Relaxed surfaces of GaGeTe (R-3m)

Miller indices refer to the conventional cell with roughly a = 4.0 Å, c = 35.4 Å. A slab's termination, or an adsorbate's site, needn't be the most stable one. Unless it was free, the lattice is the bulk crystal's, which may come from another functional.

A (0001) slab (2 Ga, 2 Ge and 2 Te atoms), relaxed in r2SCAN:
6
Lattice="4.0694 0 0 -2.0347 3.5242 0 0 0 22.4409" pbc="T T F"
Te 0 0 7.131
Ga 2.035 1.175 8.386
Ge 2.035 1.175 10.821
Ge 0 2.349 11.62
Ga 0 2.349 14.055
Te 0 0 15.31
